Relaxed structures from a DFT study of an O vacancy near the interface of amorphous Al2O3 on amorphous InGaZn4O7

They can include metastable forms and reference structures, such as a clean host or a free molecule. Learned potentials proposed many of the starting structures, and made any amorphous part.

A reaction's end (Al52Ga11H2In11O154Zn44, charge +2), relaxed in HSE06:
274
Lattice="11 0 0 0 11 0 0 0 25.5228" pbc="T T T"
Al 3.621 1.337 0
Zn 3.61 4.37 0.026
Zn 0.537 1.305 0.121
O 5.635 3.976 0.146
Al 10.711 4.562 0.248
Zn 2.314 6.896 0.265
O 8.551 7.665 0.301
Zn 5.084 8.551 0.301
Ga 6.661 0.56 0.421
Zn 10.592 7.909 0.409
In 7.417 5.714 0.454
O 7.046 9.788 0.467
O 3.238 8.811 0.725
Zn 8.66 2.355 1.348
O 3.076 5.615 1.42
O 6.08 7.177 1.475
O 4.002 1.922 1.629
O 10.427 1.482 1.796
O 6.911 1.407 2.043
O 7.84 4.192 2.005
O 10.975 4.409 1.986
In 7.729 8.638 2
O 0.916 7.623 2.093
In 5.793 3.21 2.271
Zn 1.348 5.683 2.51
Zn 4.491 6.462 2.456
Zn 2.433 8.91 2.534
Zn 10.842 10.854 2.802
O 9.572 9.245 2.881
Ga 3.091 1.148 3.056
Zn 0.263 2.809 3.073
O 1.875 10.714 3.072
H 7.546 6.687 3.206
O 4.872 4.752 3.417
H 8.243 6.756 3.5
Zn 10.641 7.677 3.626
O 3.852 7.95 3.618
O 6.959 9.645 3.6
O 2.089 2.562 3.729
Zn 6.591 0.869 3.962
In 8.606 4.316 4
O 4.612 1.151 4.094
O 6.948 2.911 4.298
O 1.969 5.562 4.426
O 9.978 5.972 4.392
Zn 5.406 8.835 4.486
Ga 8.696 9.931 4.555
O 10.298 0.04 4.732
O 10.206 3.177 4.779
In 3.235 3.916 4.752
Zn 5.718 5.611 4.986
O 0.874 8.327 5.005
Zn 2.618 7.394 5.086
Zn 0.985 10.268 5.334
O 7.793 0.291 5.462
O 8.96 8.367 5.505
In 0.308 4.871 5.603
O 7.601 5.203 5.649
O 6.146 7.36 5.643
Zn 4.241 0.491 5.827
Zn 9.462 1.501 5.959
O 4.658 4.412 6.127
O 5.104 9.798 6.107
O 2.401 0.218 6.231
Ga 7.878 6.989 6.169
In 6.535 3.201 6.349
O 1.781 3.638 6.591
In 10.627 7.981 6.765
O 3.216 7.797 6.878
Zn 1.532 1.695 7.005
Zn 6.642 10.79 6.96
O 5.452 1.457 7.076
O 8.233 2.387 7.264
O 0.452 6.138 7.333
Zn 5.215 8.254 7.365
O 0.655 9.567 7.461
Zn 2.666 9.613 7.544
O 10.733 1.498 7.579
O 8.789 7.17 7.803
Zn 4.669 5.068 8.015
Zn 2.272 6.778 8.2
O 6.213 3.991 8.329
O 6.664 9.549 8.437
Ga 1.93 3.853 8.48
O 5.575 6.729 8.543
Zn 4.254 1.222 8.614
Zn 9.726 2.88 8.576
Zn 0.026 10.916 8.691
O 2.559 2.152 8.845
Zn 7.031 2.319 8.896
O 3.823 10.327 8.924
Zn 10.202 5.741 8.977
O 3.055 5.154 9.064
Zn 7.202 5.569 9.067
O 0.366 4.021 9.386
O 8.766 4.493 9.363
In 8.244 8.605 9.396
O 9.521 10.187 9.708
O 2.259 7.817 9.771
O 5.701 1.36 9.99
O 8.599 2.056 10.137
Zn 5.651 10.253 10.128
O 1.168 0.002 10.277
O 10.417 7.144 10.275
Zn 5.456 7.264 10.409
O 7.48 7.044 10.498
In 2.823 9.627 10.716
Ga 8.583 0.387 10.871
In 2.156 1.716 10.973
Ga 1.067 7.287 11.044
Ga 8.437 3.68 11.162
O 4.726 8.841 11.241
O 7.277 10.193 11.242
O 6.609 3.913 11.349
Zn 3.444 5.098 11.287
Ga 5.407 2.491 11.411
O 3.703 3.186 11.431
Zn 0.411 4.404 11.377
Zn 10.795 10.01 11.453
O 3.498 0.331 11.803
Zn 8.987 6.924 11.784
O 9.617 4.936 11.861
O 1.699 5.791 12.012
O 4.923 6.137 11.959
O 1.209 8.823 12.04
O 0.722 2.662 12.136
O 9.756 0.418 12.253
O 9.433 8.645 12.638
Zn 6.464 5.312 12.792
O 8.459 2.645 12.896
Zn 4.734 7.85 12.999
Zn 7.774 9.563 13.035
O 5.653 1.617 13.112
Ga 10.197 2.001 13.16
Al 4.131 0.535 13.408
O 8.007 6.232 13.618
Zn 0.034 8.573 13.708
Zn 9.674 5.277 13.827
O 3.005 7.539 13.872
Al 2.011 6.079 14.042
Ga 7.117 2.42 14.122
Zn 1.587 2.688 14.146
Zn 4.324 3.262 14.118
O 6.356 8.325 14.087
O 2.729 4.434 14.206
O 0.227 6.659 14.222
O 3.214 1.674 14.269
O 6.185 4.063 14.333
O 4.237 9.983 14.318
O 0.242 1.238 14.405
O 10.53 3.704 14.388
O 7.221 10.642 14.58
O 1.25 9.626 14.842
Al 2.866 8.923 14.941
Al 7.572 7.315 14.977
Al 5.802 9.764 15.236
Al 0.379 0.001 15.558
O 7.808 1.88 15.757
O 9.056 7.817 15.831
O 9.722 10.414 15.936
Al 8.136 0.173 15.963
O 4.347 5.687 15.987
O 1.823 6.005 15.974
Al 10.767 3.761 16.106
Al 2.959 4.444 16.14
Al 5.897 4.771 16.059
Al 0.186 6.704 16.05
O 4.601 3.245 16.165
O 1.502 3.257 16.249
O 6.817 6.365 16.222
O 5.344 0.157 16.531
O 10.102 5.405 16.56
O 3.199 8.405 16.578
O 6.392 8.894 16.67
O 7.397 4.144 16.968
Al 9.739 8.962 16.953
O 0.899 0.542 17.064
Al 4.85 1.773 17.101
O 0.336 8.182 17.055
O 9.854 2.861 17.236
Al 3.522 6.497 17.386
Al 1.623 1.998 17.522
Al 7.968 2.523 17.516
Al 8.551 5.354 17.521
O 7.748 0.01 17.709
Al 6.434 7.453 17.775
Al 1.927 8.639 17.808
O 3.291 1.523 17.918
O 3.077 4.733 17.914
Al 6.098 10.235 17.944
O 6.177 2.32 18.197
O 5.032 6.561 18.413
O 7.79 6.589 18.546
O 2.427 7.189 18.604
O 9.49 9.43 18.65
O 2.218 10.023 18.811
O 1.1 2.94 18.916
O 6.003 8.817 19.047
O 8.796 1.891 19.083
Al 10.2 3.066 19.085
O 9.179 4.569 19.075
Al 8.952 0.132 19.218
Al 3.331 0.322 19.213
O 5.089 0.107 19.289
Al 2.515 4.181 19.457
Al 5.748 3.095 19.701
O 6.455 4.688 20.039
O 1.15 5.288 20.048
Al 5.197 5.929 20.049
Al 10.014 8.503 20.04
O 3.948 3.104 20.074
Al 8.192 5.623 20.118
O 0.738 8.399 20.128
O 10.692 0.234 20.249
Al 2.032 6.951 20.304
O 9.344 6.995 20.438
Al 1.198 10.127 20.391
Al 5.047 8.649 20.526
O 7.772 10.801 20.545
O 3.582 5.578 20.618
Al 6.113 0.33 20.797
O 2.466 0.403 20.76
O 10.533 3.02 20.933
O 3.323 8.34 20.944
O 5.902 2.045 21.119
O 5.865 7.167 21.152
Al 0.583 4.35 21.388
Al 10.769 1.413 21.637
O 9.532 9.172 21.634
O 5.331 9.978 21.637
Al 4.248 2.607 21.8
O 2.194 3.756 22.023
O 8.387 5.538 21.983
O 1.843 6.638 22.111
Al 9.049 7.28 22.158
Al 8.425 10.475 22.209
O 0.983 10.038 22.341
Al 2.37 0.296 22.543
O 9.269 1.099 22.512
Al 3.286 5.334 22.473
Al 2.978 8.07 22.703
O 3.971 1.135 22.75
O 4.701 4.053 22.776
O 1.098 1.59 22.896
O 10.808 4.823 22.924
O 6.869 0.302 23.01
Al 5.97 7.227 23.006
O 7.662 7.883 23.018
O 4.212 6.832 23.128
O 7.571 3.371 23.324
Al 8.994 4.557 23.264
O 10.439 7.482 23.267
Al 10.638 9.291 23.335
Al 5.086 10.574 23.347
Al 7.926 1.658 23.495
O 3.286 9.836 23.463
Al 0.826 6.352 23.613
Al 1.67 3.242 23.729
Al 6.049 4.184 23.893
O 8.989 9.907 23.887
O 2.299 5.093 24.075
O 6.494 5.86 24.093
O 5.782 8.837 24.066
O 1.946 7.868 24.186
Al 7.718 8.86 24.515
O 3.045 2.742 24.733
O 0.374 3.122 25.001
O 9.082 4.741 25.046
Al 2.141 9.561 24.963
O 5.057 0.416 25.052
O 0.315 9.537 25.063
O 8.043 1.533 25.226
O 0.366 6.152 25.395
O 2.187 0.306 25.49
